Relaxed structures: RbIrPoO6

Films of RbIrPoO6 with (11-20) faces were cut to different thicknesses. Each has the bulk's composition, and bare surfaces. Indices refer to the conventional cell of the ordered crystal (P312). The in-plane lattice was held at the bulk's, and all atoms relaxed.

RbIrPoO6 (P312), spin-polarized, relaxed in PBEsol:
{"group": "P312", "cell": {"a": 5.451, "c": 6.225}, "sites": [["Ir", "1d", "1/3", "2/3", 0.5], ["O", "6l", 0.0319, 0.3899, 0.6761], ["Po", "1f", "2/3", "1/3", 0.5], ["Rb", "1a", 0, 0, 0]]}

RbIrPoO6 (P312), spin-polarized, relaxed in HSE06:
{"group": "P312", "cell": {"a": 5.396, "c": 6.348}, "sites": [["Ir", "1d", "1/3", "2/3", 0.5], ["O", "6l", 0.0263, 0.3912, 0.6722], ["Po", "1f", "2/3", "1/3", 0.5], ["Rb", "1a", 0, 0, 0]]}

The (11-20) surface of RbIrPoO6 (P312), 5.5 Å film, spin-polarized, relaxed in r2SCAN (doubtful):
18
Lattice="6.2909 0 0 0 9.4034 0 0 0 18.0252" pbc="T T F"
O 5.221 6.633 6.821
O 4.16 2.686 6.858
Po 3.723 7.744 7.227
O 4.719 0.164 7.42
O 2.157 0.471 7.691
Ir 3.493 1.577 8.004
Rb 6.177 4.45 8.193
O 2.124 6.248 8.347
O 2.303 2.938 8.745
O 3.988 7.64 9.28
O 4.167 1.547 9.678
Rb 0.114 9.152 9.832
Ir 2.798 6.279 10.022
O 4.134 5.172 10.334
O 1.572 4.866 10.606
Po 2.568 3.042 10.799
O 1.07 1.931 11.205
O 2.131 7.388 11.167

The (11-20) surface of RbIrPoO6 (P312), 5.5 Å film, spin-polarized, relaxed in PBEsol:
18
Lattice="6.2234 0 0 0 9.4428 0 0 0 18.0252" pbc="T T F"
O 5.248 6.748 6.611
O 4.156 2.744 7.06
Po 3.772 7.799 7.238
O 4.722 0.215 7.494
O 2.156 0.373 7.654
Ir 3.407 1.545 8.063
Rb 6.14 4.598 8.069
O 2.258 6.216 8.238
O 2.093 2.813 8.747
O 4.13 7.535 9.278
O 3.966 1.495 9.787
Ir 2.816 6.266 9.962
Rb 0.084 9.319 9.956
O 4.068 5.094 10.371
O 1.501 4.936 10.531
Po 2.451 3.077 10.788
O 2.068 7.465 10.965
O 0.976 2.026 11.415
